Relaxed surfaces of ZrMnIr (Imma)

Miller indices refer to the conventional cell with roughly a = 5.0 Å, b = 5.4 Å, c = 7.2 Å. A slab's termination, or an adsorbate's site, needn't be the most stable one. Unless it was free, the lattice is the bulk crystal's, which may come from another functional.

A (100) slab (16 Ir, 16 Mn and 16 Zr atoms), relaxed in r2SCAN with the first 24 atoms held:
48
Lattice="5.3913 0 0 0 14.4343 0 0 0 23.8307" pbc="T T F"
Zr 1.348 2.668 6.36
Zr 4.043 4.549 6.36
Zr 1.348 9.885 6.36
Zr 4.043 11.767 6.36
Ir 0 0 6.488
Ir 2.696 0 6.488
Ir 0 7.217 6.488
Ir 2.696 7.217 6.488
Mn 4.043 1.871 7.387
Mn 1.348 5.346 7.387
Mn 4.043 9.088 7.387
Mn 1.348 12.564 7.387
Zr 1.348 0.89 8.765
Ir 0 3.609 8.765
Ir 2.696 3.609 8.765
Zr 4.043 6.328 8.765
Zr 1.348 8.107 8.765
Ir 0 10.826 8.765
Ir 2.696 10.826 8.765
Zr 4.043 13.545 8.765
Mn 4.043 1.815 10.052
Mn 1.348 5.403 10.052
Mn 4.043 9.032 10.052
Mn 1.348 12.62 10.052
Zr 1.348 2.689 11.235
Zr 4.043 4.529 11.235
Zr 1.348 9.906 11.235
Zr 4.043 11.746 11.235
Ir 0 0 11.291
Ir 2.696 0 11.291
Ir 0 7.217 11.291
Ir 2.696 7.217 11.291
Mn 4.043 1.751 12.549
Mn 1.348 5.466 12.549
Mn 4.043 8.968 12.549
Mn 1.348 12.684 12.549
Ir 0 3.609 13.657
Ir 2.696 3.609 13.657
Ir 0 10.826 13.657
Ir 2.696 10.826 13.657
Zr 1.348 1.005 13.757
Zr 4.043 6.213 13.757
Zr 1.348 8.222 13.757
Zr 4.043 13.43 13.757
Mn 4.043 1.835 15.128
Mn 1.348 5.382 15.128
Mn 4.043 9.052 15.128
Mn 1.348 12.6 15.128

A (100) slab (16 Ir, 16 Mn and 16 Zr atoms), relaxed in r2SCAN with the first 24 atoms held:
48
Lattice="5.3913 0 0 0 14.4343 0 0 0 23.8307" pbc="T T F"
Mn 4.043 1.799 6.218
Mn 1.348 5.418 6.218
Mn 4.043 9.017 6.218
Mn 1.348 12.635 6.218
Zr 1.348 0.988 7.579
Ir 0 3.609 7.645
Ir 2.696 3.609 7.645
Zr 4.043 6.229 7.579
Zr 1.348 8.205 7.579
Ir 0 10.826 7.645
Ir 2.696 10.826 7.645
Zr 4.043 13.446 7.579
Mn 4.043 1.815 8.824
Mn 1.348 5.403 8.824
Mn 4.043 9.032 8.824
Mn 1.348 12.62 8.824
Ir 0 0 10.052
Ir 2.696 0 10.052
Zr 1.348 2.681 10.052
Zr 4.043 4.536 10.052
Ir 0 7.217 10.052
Ir 2.696 7.217 10.052
Zr 1.348 9.899 10.052
Zr 4.043 11.753 10.052
Mn 4.043 1.839 11.281
Mn 1.348 5.378 11.281
Mn 4.043 9.056 11.281
Mn 1.348 12.595 11.281
Zr 1.348 0.869 12.537
Zr 4.043 6.348 12.537
Zr 1.348 8.087 12.537
Zr 4.043 13.565 12.537
Ir 0 3.609 12.565
Ir 2.696 3.609 12.565
Ir 0 10.826 12.565
Ir 2.696 10.826 12.565
Mn 4.043 1.868 13.937
Mn 1.348 5.349 13.937
Mn 4.043 9.085 13.937
Mn 1.348 12.566 13.937
Ir 0 0 14.831
Ir 2.696 0 14.831
Ir 0 7.217 14.831
Ir 2.696 7.217 14.831
Zr 1.348 2.657 14.954
Zr 4.043 4.56 14.954
Zr 1.348 9.874 14.954
Zr 4.043 11.777 14.954

A (100) slab with H2O added as an adsorbate (2 H, 32 Ir, 32 Mn, 1 O and 32 Zr atoms, net moment 0.3 μB), relaxed in r2SCAN with the first 48 atoms held:
99
Lattice="10.7826 0 0 0 14.4343 0 0 0 23.8307" pbc="T T F"
Mn 4.043 1.799 6.218
Mn 9.435 1.799 6.218
Mn 1.348 5.418 6.218
Mn 6.739 5.418 6.218
Mn 4.043 9.017 6.218
Mn 9.435 9.017 6.218
Mn 1.348 12.635 6.218
Mn 6.739 12.635 6.218
Zr 1.348 0.988 7.579
Zr 6.739 0.988 7.579
Ir 0 3.609 7.645
Ir 2.696 3.609 7.645
Ir 5.391 3.609 7.645
Ir 8.087 3.609 7.645
Zr 4.043 6.229 7.579
Zr 9.435 6.229 7.579
Zr 1.348 8.205 7.579
Zr 6.739 8.205 7.579
Ir 0 10.826 7.645
Ir 2.696 10.826 7.645
Ir 5.391 10.826 7.645
Ir 8.087 10.826 7.645
Zr 4.043 13.446 7.579
Zr 9.435 13.446 7.579
Mn 4.043 1.815 8.824
Mn 9.435 1.815 8.824
Mn 1.348 5.403 8.824
Mn 6.739 5.403 8.824
Mn 4.043 9.032 8.824
Mn 9.435 9.032 8.824
Mn 1.348 12.62 8.824
Mn 6.739 12.62 8.824
Ir 0 0 10.052
Ir 2.696 0 10.052
Ir 5.391 0 10.052
Ir 8.087 0 10.052
Zr 1.348 2.681 10.052
Zr 6.739 2.681 10.052
Zr 4.043 4.536 10.052
Zr 9.435 4.536 10.052
Ir 0 7.217 10.052
Ir 2.696 7.217 10.052
Ir 5.391 7.217 10.052
Ir 8.087 7.217 10.052
Zr 1.348 9.899 10.052
Zr 6.739 9.899 10.052
Zr 4.043 11.753 10.052
Zr 9.435 11.753 10.052
Mn 4.054 1.841 11.282
Mn 9.441 1.833 11.287
Mn 1.341 5.387 11.288
Mn 6.727 5.377 11.289
Mn 4.038 9.052 11.295
Mn 9.426 9.056 11.29
Mn 1.359 12.596 11.29
Mn 6.745 12.599 11.296
Zr 1.365 0.867 12.527
Zr 6.764 0.895 12.529
Zr 4.016 6.319 12.537
Zr 9.417 6.348 12.532
Zr 1.329 8.101 12.537
Zr 6.713 8.091 12.537
Zr 4.067 13.559 12.535
Zr 9.454 13.551 12.534
Ir 0 3.61 12.56
Ir 2.695 3.612 12.567
Ir 5.39 3.606 12.588
Ir 8.088 3.609 12.571
Ir 0 10.829 12.575
Ir 2.696 10.824 12.58
Ir 5.39 10.826 12.587
Ir 8.086 10.826 12.583
Mn 4.035 1.84 13.901
Mn 9.455 1.859 13.943
Mn 6.732 5.357 13.937
Mn 1.361 12.588 13.948
Mn 1.333 5.358 13.95
Mn 4.03 9.063 13.962
Mn 9.431 9.072 13.952
Mn 6.75 12.591 13.962
Ir 2.456 0.176 14.89
Ir 7.847 0.194 14.88
Zr 1.393 2.67 14.94
Zr 9.379 4.538 14.949
Ir 2.954 7.014 14.887
Ir 8.339 7.047 14.871
Ir 0.261 7.386 14.872
Ir 5.644 7.369 14.875
Ir 5.148 14.301 14.878
Ir 10.536 14.272 14.868
Zr 6.728 2.624 15.014
Zr 4.055 4.562 15.019
Zr 1.332 9.89 14.977
Zr 6.724 9.883 14.97
Zr 4.054 11.782 14.975
Zr 9.459 11.769 14.975
H 4.548 2.377 16.755
O 5.129 3.175 16.788
H 5.325 3.409 17.707

A (100) slab with H2O added as an adsorbate (2 H, 32 Ir, 32 Mn, 1 O and 32 Zr atoms, net moment 0.2 μB), relaxed in r2SCAN with the first 48 atoms held:
99
Lattice="10.7826 0 0 0 14.4343 0 0 0 23.8307" pbc="T T F"
Mn 4.043 1.799 6.218
Mn 9.435 1.799 6.218
Mn 1.348 5.418 6.218
Mn 6.739 5.418 6.218
Mn 4.043 9.017 6.218
Mn 9.435 9.017 6.218
Mn 1.348 12.635 6.218
Mn 6.739 12.635 6.218
Zr 1.348 0.988 7.579
Zr 6.739 0.988 7.579
Ir 0 3.609 7.645
Ir 2.696 3.609 7.645
Ir 5.391 3.609 7.645
Ir 8.087 3.609 7.645
Zr 4.043 6.229 7.579
Zr 9.435 6.229 7.579
Zr 1.348 8.205 7.579
Zr 6.739 8.205 7.579
Ir 0 10.826 7.645
Ir 2.696 10.826 7.645
Ir 5.391 10.826 7.645
Ir 8.087 10.826 7.645
Zr 4.043 13.446 7.579
Zr 9.435 13.446 7.579
Mn 4.043 1.815 8.824
Mn 9.435 1.815 8.824
Mn 1.348 5.403 8.824
Mn 6.739 5.403 8.824
Mn 4.043 9.032 8.824
Mn 9.435 9.032 8.824
Mn 1.348 12.62 8.824
Mn 6.739 12.62 8.824
Ir 0 0 10.052
Ir 2.696 0 10.052
Ir 5.391 0 10.052
Ir 8.087 0 10.052
Zr 1.348 2.681 10.052
Zr 6.739 2.681 10.052
Zr 4.043 4.536 10.052
Zr 9.435 4.536 10.052
Ir 0 7.217 10.052
Ir 2.696 7.217 10.052
Ir 5.391 7.217 10.052
Ir 8.087 7.217 10.052
Zr 1.348 9.899 10.052
Zr 6.739 9.899 10.052
Zr 4.043 11.753 10.052
Zr 9.435 11.753 10.052
Mn 4.042 1.839 11.286
Mn 9.436 1.839 11.286
Mn 1.348 5.378 11.281
Mn 6.739 5.376 11.281
Mn 4.046 9.056 11.28
Mn 9.432 9.056 11.28
Mn 1.348 12.596 11.282
Mn 6.739 12.596 11.282
Zr 1.348 0.886 12.549
Zr 6.739 0.874 12.539
Zr 4.046 6.356 12.531
Zr 9.432 6.356 12.531
Zr 1.348 8.085 12.536
Zr 6.739 8.089 12.537
Zr 4.045 13.565 12.534
Zr 9.433 13.565 12.534
Ir 0.002 3.61 12.565
Ir 2.694 3.611 12.566
Ir 5.392 3.607 12.568
Ir 8.086 3.607 12.568
Ir 0 10.821 12.562
Ir 2.695 10.821 12.562
Ir 5.391 10.828 12.567
Ir 8.087 10.827 12.567
Mn 1.347 5.342 13.936
Mn 6.739 5.351 13.935
Mn 4.043 9.085 13.937
Mn 9.434 9.085 13.937
Mn 1.347 12.545 13.938
Mn 6.738 12.571 13.937
Mn 4.032 1.872 13.951
Mn 9.446 1.872 13.951
Ir 5.395 0.005 14.837
Ir 8.089 0 14.836
Ir 0.001 7.215 14.829
Ir 2.694 7.214 14.829
Ir 5.393 7.22 14.833
Ir 8.085 7.219 14.833
Ir 0.001 14.415 14.818
Ir 2.701 14.41 14.818
Zr 4.041 4.567 14.932
Zr 9.435 4.567 14.931
Zr 6.738 2.646 14.962
Zr 1.346 2.66 15.048
Zr 1.347 9.867 14.954
Zr 6.738 9.875 14.954
Zr 4.042 11.784 14.954
Zr 9.433 11.784 14.954
H 2.07 1.439 17.346
H 0.535 1.492 17.345
O 1.323 2.062 17.302

A (100) slab (32 Ir, 32 Mn and 32 Zr atoms), relaxed in r2SCAN with the first 48 atoms held:
96
Lattice="10.7826 0 0 0 14.4343 0 0 0 23.8307" pbc="T T F"
Mn 4.043 1.799 6.218
Mn 9.435 1.799 6.218
Mn 1.348 5.418 6.218
Mn 6.739 5.418 6.218
Mn 4.043 9.017 6.218
Mn 9.435 9.017 6.218
Mn 1.348 12.635 6.218
Mn 6.739 12.635 6.218
Zr 1.348 0.988 7.579
Zr 6.739 0.988 7.579
Ir 0 3.609 7.645
Ir 2.696 3.609 7.645
Ir 5.391 3.609 7.645
Ir 8.087 3.609 7.645
Zr 4.043 6.229 7.579
Zr 9.435 6.229 7.579
Zr 1.348 8.205 7.579
Zr 6.739 8.205 7.579
Ir 0 10.826 7.645
Ir 2.696 10.826 7.645
Ir 5.391 10.826 7.645
Ir 8.087 10.826 7.645
Zr 4.043 13.446 7.579
Zr 9.435 13.446 7.579
Mn 4.043 1.815 8.824
Mn 9.435 1.815 8.824
Mn 1.348 5.403 8.824
Mn 6.739 5.403 8.824
Mn 4.043 9.032 8.824
Mn 9.435 9.032 8.824
Mn 1.348 12.62 8.824
Mn 6.739 12.62 8.824
Ir 0 0 10.052
Ir 2.696 0 10.052
Ir 5.391 0 10.052
Ir 8.087 0 10.052
Zr 1.348 2.681 10.052
Zr 6.739 2.681 10.052
Zr 4.043 4.536 10.052
Zr 9.435 4.536 10.052
Ir 0 7.217 10.052
Ir 2.696 7.217 10.052
Ir 5.391 7.217 10.052
Ir 8.087 7.217 10.052
Zr 1.348 9.899 10.052
Zr 6.739 9.899 10.052
Zr 4.043 11.753 10.052
Zr 9.435 11.753 10.052
Mn 4.052 1.837 11.289
Mn 9.444 1.837 11.289
Mn 1.339 5.38 11.289
Mn 6.73 5.38 11.288
Mn 4.034 9.055 11.288
Mn 9.426 9.055 11.288
Mn 1.356 12.597 11.288
Mn 6.748 12.597 11.288
Zr 1.373 0.88 12.535
Zr 6.763 0.878 12.536
Zr 4.016 6.339 12.535
Zr 9.409 6.337 12.534
Zr 1.32 8.098 12.534
Zr 6.714 8.098 12.534
Zr 4.066 13.553 12.534
Zr 9.459 13.555 12.535
Ir 0.001 3.609 12.582
Ir 2.697 3.61 12.571
Ir 5.392 3.609 12.578
Ir 8.087 3.609 12.571
Ir 0 10.826 12.571
Ir 2.695 10.826 12.58
Ir 5.391 10.825 12.571
Ir 8.087 10.825 12.581
Mn 4.051 1.86 13.948
Mn 9.439 1.858 13.95
Mn 1.344 5.36 13.949
Mn 6.732 5.357 13.948
Mn 4.038 9.077 13.948
Mn 9.429 9.075 13.948
Mn 1.353 12.577 13.947
Mn 6.743 12.575 13.947
Ir 2.453 0.163 14.867
Ir 7.844 0.159 14.866
Ir 2.937 7.059 14.867
Ir 8.329 7.055 14.867
Ir 0.242 7.379 14.867
Ir 5.633 7.378 14.867
Ir 5.149 14.273 14.866
Ir 10.54 14.272 14.867
Zr 1.362 2.664 14.974
Zr 6.75 2.663 14.978
Zr 4.033 4.554 14.978
Zr 9.421 4.554 14.974
Zr 1.336 9.881 14.976
Zr 6.725 9.881 14.976
Zr 4.054 11.773 14.976
Zr 9.447 11.77 14.975

A (100) slab with NH3 added as an adsorbate (3 H, 32 Ir, 32 Mn, 1 N and 32 Zr atoms, net moment 0.3 μB), relaxed in r2SCAN with the first 48 atoms held:
100
Lattice="10.7826 0 0 0 14.4343 0 0 0 23.8307" pbc="T T F"
Mn 4.043 1.799 6.218
Mn 9.435 1.799 6.218
Mn 1.348 5.418 6.218
Mn 6.739 5.418 6.218
Mn 4.043 9.017 6.218
Mn 9.435 9.017 6.218
Mn 1.348 12.635 6.218
Mn 6.739 12.635 6.218
Zr 1.348 0.988 7.579
Zr 6.739 0.988 7.579
Ir 0 3.609 7.645
Ir 2.696 3.609 7.645
Ir 5.391 3.609 7.645
Ir 8.087 3.609 7.645
Zr 4.043 6.229 7.579
Zr 9.435 6.229 7.579
Zr 1.348 8.205 7.579
Zr 6.739 8.205 7.579
Ir 0 10.826 7.645
Ir 2.696 10.826 7.645
Ir 5.391 10.826 7.645
Ir 8.087 10.826 7.645
Zr 4.043 13.446 7.579
Zr 9.435 13.446 7.579
Mn 4.043 1.815 8.824
Mn 9.435 1.815 8.824
Mn 1.348 5.403 8.824
Mn 6.739 5.403 8.824
Mn 4.043 9.032 8.824
Mn 9.435 9.032 8.824
Mn 1.348 12.62 8.824
Mn 6.739 12.62 8.824
Ir 0 0 10.052
Ir 2.696 0 10.052
Ir 5.391 0 10.052
Ir 8.087 0 10.052
Zr 1.348 2.681 10.052
Zr 6.739 2.681 10.052
Zr 4.043 4.536 10.052
Zr 9.435 4.536 10.052
Ir 0 7.217 10.052
Ir 2.696 7.217 10.052
Ir 5.391 7.217 10.052
Ir 8.087 7.217 10.052
Zr 1.348 9.899 10.052
Zr 6.739 9.899 10.052
Zr 4.043 11.753 10.052
Zr 9.435 11.753 10.052
Mn 4.051 1.839 11.292
Mn 9.435 1.838 11.285
Mn 1.351 5.382 11.288
Mn 6.739 5.382 11.291
Mn 4.046 9.051 11.29
Mn 9.436 9.054 11.288
Mn 1.349 12.596 11.287
Mn 6.742 12.596 11.288
Zr 1.327 0.863 12.527
Zr 6.725 0.867 12.526
Zr 4.026 6.32 12.547
Zr 9.419 6.339 12.539
Zr 1.332 8.098 12.532
Zr 6.723 8.096 12.535
Zr 4.026 13.559 12.538
Zr 9.416 13.553 12.535
Ir 2.68 3.593 12.564
Ir 5.37 3.631 12.586
Ir 8.072 3.599 12.566
Ir 10.765 3.624 12.566
Ir 2.68 10.812 12.573
Ir 5.375 10.84 12.569
Ir 8.071 10.809 12.575
Ir 10.766 10.84 12.571
Mn 9.42 1.854 13.936
Mn 4.033 9.083 13.949
Mn 9.423 9.072 13.946
Mn 1.334 12.581 13.942
Mn 6.723 12.581 13.942
Mn 4.025 1.874 13.951
Mn 1.34 5.358 13.952
Mn 6.723 5.367 13.953
Ir 0.232 0.165 14.867
Ir 5.621 0.168 14.865
Zr 1.322 2.674 14.931
Zr 6.72 2.664 14.93
Ir 2.939 7.056 14.862
Ir 8.329 7.054 14.878
Ir 0.244 7.386 14.87
Ir 5.635 7.393 14.875
Ir 2.929 14.277 14.87
Ir 8.321 14.271 14.87
Zr 9.402 4.553 14.977
Zr 1.32 9.888 14.972
Zr 6.714 9.889 14.976
Zr 4.014 11.772 14.973
Zr 9.403 11.767 14.972
Zr 4.026 4.582 15.106
N 4.142 4.76 17.469
H 4.949 5.341 17.681
H 3.317 5.261 17.787
H 4.218 3.901 18.002

A (100) slab with H2O added as an adsorbate (2 H, 32 Ir, 32 Mn, 1 O and 32 Zr atoms, net moment 0.3 μB), relaxed in r2SCAN with the first 48 atoms held:
99
Lattice="10.7826 0 0 0 14.4343 0 0 0 23.8307" pbc="T T F"
Mn 4.043 1.799 6.218
Mn 9.435 1.799 6.218
Mn 1.348 5.418 6.218
Mn 6.739 5.418 6.218
Mn 4.043 9.017 6.218
Mn 9.435 9.017 6.218
Mn 1.348 12.635 6.218
Mn 6.739 12.635 6.218
Zr 1.348 0.988 7.579
Zr 6.739 0.988 7.579
Ir 0 3.609 7.645
Ir 2.696 3.609 7.645
Ir 5.391 3.609 7.645
Ir 8.087 3.609 7.645
Zr 4.043 6.229 7.579
Zr 9.435 6.229 7.579
Zr 1.348 8.205 7.579
Zr 6.739 8.205 7.579
Ir 0 10.826 7.645
Ir 2.696 10.826 7.645
Ir 5.391 10.826 7.645
Ir 8.087 10.826 7.645
Zr 4.043 13.446 7.579
Zr 9.435 13.446 7.579
Mn 4.043 1.815 8.824
Mn 9.435 1.815 8.824
Mn 1.348 5.403 8.824
Mn 6.739 5.403 8.824
Mn 4.043 9.032 8.824
Mn 9.435 9.032 8.824
Mn 1.348 12.62 8.824
Mn 6.739 12.62 8.824
Ir 0 0 10.052
Ir 2.696 0 10.052
Ir 5.391 0 10.052
Ir 8.087 0 10.052
Zr 1.348 2.681 10.052
Zr 6.739 2.681 10.052
Zr 4.043 4.536 10.052
Zr 9.435 4.536 10.052
Ir 0 7.217 10.052
Ir 2.696 7.217 10.052
Ir 5.391 7.217 10.052
Ir 8.087 7.217 10.052
Zr 1.348 9.899 10.052
Zr 6.739 9.899 10.052
Zr 4.043 11.753 10.052
Zr 9.435 11.753 10.052
Mn 4.046 1.838 11.289
Mn 9.434 1.833 11.287
Mn 1.352 5.384 11.288
Mn 6.744 5.377 11.283
Mn 4.046 9.052 11.295
Mn 9.433 9.056 11.292
Mn 1.348 12.595 11.291
Mn 6.737 12.599 11.292
Zr 1.321 0.866 12.533
Zr 6.716 0.895 12.54
Zr 4.021 6.323 12.53
Zr 9.419 6.345 12.528
Zr 1.328 8.101 12.536
Zr 6.718 8.096 12.535
Zr 4.027 13.557 12.535
Zr 9.405 13.554 12.537
Ir 2.676 3.589 12.579
Ir 5.372 3.631 12.57
Ir 8.068 3.584 12.585
Ir 10.766 3.625 12.559
Ir 2.679 10.809 12.582
Ir 5.374 10.841 12.582
Ir 8.069 10.813 12.58
Ir 10.764 10.842 12.582
Mn 4.04 1.866 13.94
Mn 9.437 1.861 13.946
Mn 1.325 5.359 13.944
Mn 6.735 5.38 13.901
Mn 9.413 9.063 13.949
Mn 4.028 9.065 13.96
Mn 1.338 12.58 13.952
Mn 6.724 12.582 13.956
Ir 0.255 0.178 14.872
Ir 5.648 0.199 14.884
Ir 2.938 7.023 14.88
Ir 8.328 7.031 14.893
Ir 0.247 7.386 14.871
Ir 5.635 7.363 14.878
Ir 2.955 14.268 14.869
Ir 8.333 14.285 14.863
Zr 1.352 2.675 14.956
Zr 6.701 2.686 15.013
Zr 4.033 4.594 15.019
Zr 9.387 4.552 14.955
Zr 1.301 9.889 14.978
Zr 6.707 9.877 14.981
Zr 4.013 11.766 14.976
Zr 9.401 11.766 14.977
O 5.638 4.093 16.798
H 6.202 4.904 16.763
H 5.446 3.857 17.718

A (100) slab with H2O added as an adsorbate (2 H, 32 Ir, 32 Mn, 1 O and 32 Zr atoms, net moment 0.2 μB), relaxed in r2SCAN with the first 48 atoms held:
99
Lattice="10.7826 0 0 0 14.4343 0 0 0 23.8307" pbc="T T F"
Mn 4.043 1.799 6.218
Mn 9.435 1.799 6.218
Mn 1.348 5.418 6.218
Mn 6.739 5.418 6.218
Mn 4.043 9.017 6.218
Mn 9.435 9.017 6.218
Mn 1.348 12.635 6.218
Mn 6.739 12.635 6.218
Zr 1.348 0.988 7.579
Zr 6.739 0.988 7.579
Ir 0 3.609 7.645
Ir 2.696 3.609 7.645
Ir 5.391 3.609 7.645
Ir 8.087 3.609 7.645
Zr 4.043 6.229 7.579
Zr 9.435 6.229 7.579
Zr 1.348 8.205 7.579
Zr 6.739 8.205 7.579
Ir 0 10.826 7.645
Ir 2.696 10.826 7.645
Ir 5.391 10.826 7.645
Ir 8.087 10.826 7.645
Zr 4.043 13.446 7.579
Zr 9.435 13.446 7.579
Mn 4.043 1.815 8.824
Mn 9.435 1.815 8.824
Mn 1.348 5.403 8.824
Mn 6.739 5.403 8.824
Mn 4.043 9.032 8.824
Mn 9.435 9.032 8.824
Mn 1.348 12.62 8.824
Mn 6.739 12.62 8.824
Ir 0 0 10.052
Ir 2.696 0 10.052
Ir 5.391 0 10.052
Ir 8.087 0 10.052
Zr 1.348 2.681 10.052
Zr 6.739 2.681 10.052
Zr 4.043 4.536 10.052
Zr 9.435 4.536 10.052
Ir 0 7.217 10.052
Ir 2.696 7.217 10.052
Ir 5.391 7.217 10.052
Ir 8.087 7.217 10.052
Zr 1.348 9.899 10.052
Zr 6.739 9.899 10.052
Zr 4.043 11.753 10.052
Zr 9.435 11.753 10.052
Mn 4.046 1.838 11.287
Mn 9.434 1.836 11.287
Mn 1.348 5.383 11.29
Mn 6.739 5.381 11.289
Mn 4.042 9.053 11.294
Mn 9.436 9.054 11.291
Mn 1.354 12.597 11.29
Mn 6.74 12.596 11.287
Zr 1.327 0.88 12.536
Zr 6.719 0.882 12.535
Zr 4.024 6.336 12.533
Zr 9.412 6.336 12.53
Zr 1.327 8.117 12.547
Zr 6.72 8.099 12.539
Zr 4.026 13.564 12.527
Zr 9.413 13.562 12.531
Ir 2.68 3.592 12.573
Ir 5.376 3.624 12.576
Ir 8.071 3.595 12.575
Ir 10.767 3.619 12.572
Ir 2.67 10.802 12.584
Ir 5.371 10.841 12.575
Ir 8.066 10.807 12.575
Ir 10.761 10.85 12.569
Mn 4.03 1.858 13.945
Mn 9.42 1.856 13.946
Mn 6.723 5.363 13.948
Mn 1.335 12.563 13.949
Mn 6.728 12.577 13.943
Mn 1.329 5.345 13.951
Mn 4.023 9.075 13.96
Mn 9.432 9.083 13.955
Ir 0.243 0.163 14.866
Ir 5.637 0.171 14.868
Ir 2.943 7.029 14.868
Ir 8.329 7.051 14.864
Ir 0.237 7.374 14.852
Ir 5.634 7.389 14.88
Zr 4.026 11.778 14.947
Ir 2.934 14.27 14.862
Ir 8.332 14.26 14.867
Zr 1.311 2.664 14.979
Zr 6.706 2.669 14.977
Zr 4.01 4.547 14.98
Zr 9.4 4.551 14.973
Zr 6.698 9.881 14.983
Zr 9.418 11.758 14.957
Zr 1.356 9.86 15.091
H 2.764 9.027 17.232
O 1.835 9.31 17.31
H 1.34 8.473 17.383

A (100) slab (32 Ir, 32 Mn and 32 Zr atoms), relaxed in r2SCAN with the first 48 atoms held:
96
Lattice="10.7826 0 0 0 14.4343 0 0 0 23.8307" pbc="T T F"
Mn 4.043 1.799 6.218
Mn 9.435 1.799 6.218
Mn 1.348 5.418 6.218
Mn 6.739 5.418 6.218
Mn 4.043 9.017 6.218
Mn 9.435 9.017 6.218
Mn 1.348 12.635 6.218
Mn 6.739 12.635 6.218
Zr 1.348 0.988 7.579
Zr 6.739 0.988 7.579
Ir 0 3.609 7.645
Ir 2.696 3.609 7.645
Ir 5.391 3.609 7.645
Ir 8.087 3.609 7.645
Zr 4.043 6.229 7.579
Zr 9.435 6.229 7.579
Zr 1.348 8.205 7.579
Zr 6.739 8.205 7.579
Ir 0 10.826 7.645
Ir 2.696 10.826 7.645
Ir 5.391 10.826 7.645
Ir 8.087 10.826 7.645
Zr 4.043 13.446 7.579
Zr 9.435 13.446 7.579
Mn 4.043 1.815 8.824
Mn 9.435 1.815 8.824
Mn 1.348 5.403 8.824
Mn 6.739 5.403 8.824
Mn 4.043 9.032 8.824
Mn 9.435 9.032 8.824
Mn 1.348 12.62 8.824
Mn 6.739 12.62 8.824
Ir 0 0 10.052
Ir 2.696 0 10.052
Ir 5.391 0 10.052
Ir 8.087 0 10.052
Zr 1.348 2.681 10.052
Zr 6.739 2.681 10.052
Zr 4.043 4.536 10.052
Zr 9.435 4.536 10.052
Ir 0 7.217 10.052
Ir 2.696 7.217 10.052
Ir 5.391 7.217 10.052
Ir 8.087 7.217 10.052
Zr 1.348 9.899 10.052
Zr 6.739 9.899 10.052
Zr 4.043 11.753 10.052
Zr 9.435 11.753 10.052
Mn 4.043 1.836 11.289
Mn 9.436 1.836 11.289
Mn 1.349 5.381 11.288
Mn 6.739 5.381 11.289
Mn 4.045 9.054 11.288
Mn 9.436 9.054 11.289
Mn 1.349 12.598 11.289
Mn 6.74 12.598 11.289
Zr 1.327 0.882 12.536
Zr 6.719 0.879 12.536
Zr 4.025 6.338 12.536
Zr 9.414 6.338 12.535
Zr 1.328 8.097 12.535
Zr 6.719 8.098 12.535
Zr 4.022 13.554 12.535
Zr 9.415 13.555 12.536
Ir 2.68 3.594 12.576
Ir 5.375 3.623 12.574
Ir 8.07 3.593 12.574
Ir 10.766 3.624 12.575
Ir 2.68 10.811 12.576
Ir 5.376 10.841 12.576
Ir 8.072 10.811 12.575
Ir 10.767 10.841 12.575
Mn 4.029 1.859 13.949
Mn 9.42 1.858 13.949
Mn 1.333 5.36 13.948
Mn 6.724 5.355 13.949
Mn 4.031 9.074 13.947
Mn 9.421 9.075 13.948
Mn 1.333 12.577 13.948
Mn 6.726 12.576 13.948
Ir 0.243 0.169 14.871
Ir 5.635 0.169 14.87
Ir 2.943 7.046 14.869
Ir 8.333 7.045 14.87
Ir 0.246 7.389 14.87
Ir 5.639 7.389 14.869
Ir 2.939 14.265 14.87
Ir 8.33 14.265 14.87
Zr 1.315 2.666 14.978
Zr 6.704 2.666 14.98
Zr 4.008 4.548 14.98
Zr 9.403 4.549 14.975
Zr 1.316 9.886 14.977
Zr 6.708 9.885 14.978
Zr 4.011 11.767 14.977
Zr 9.401 11.767 14.978
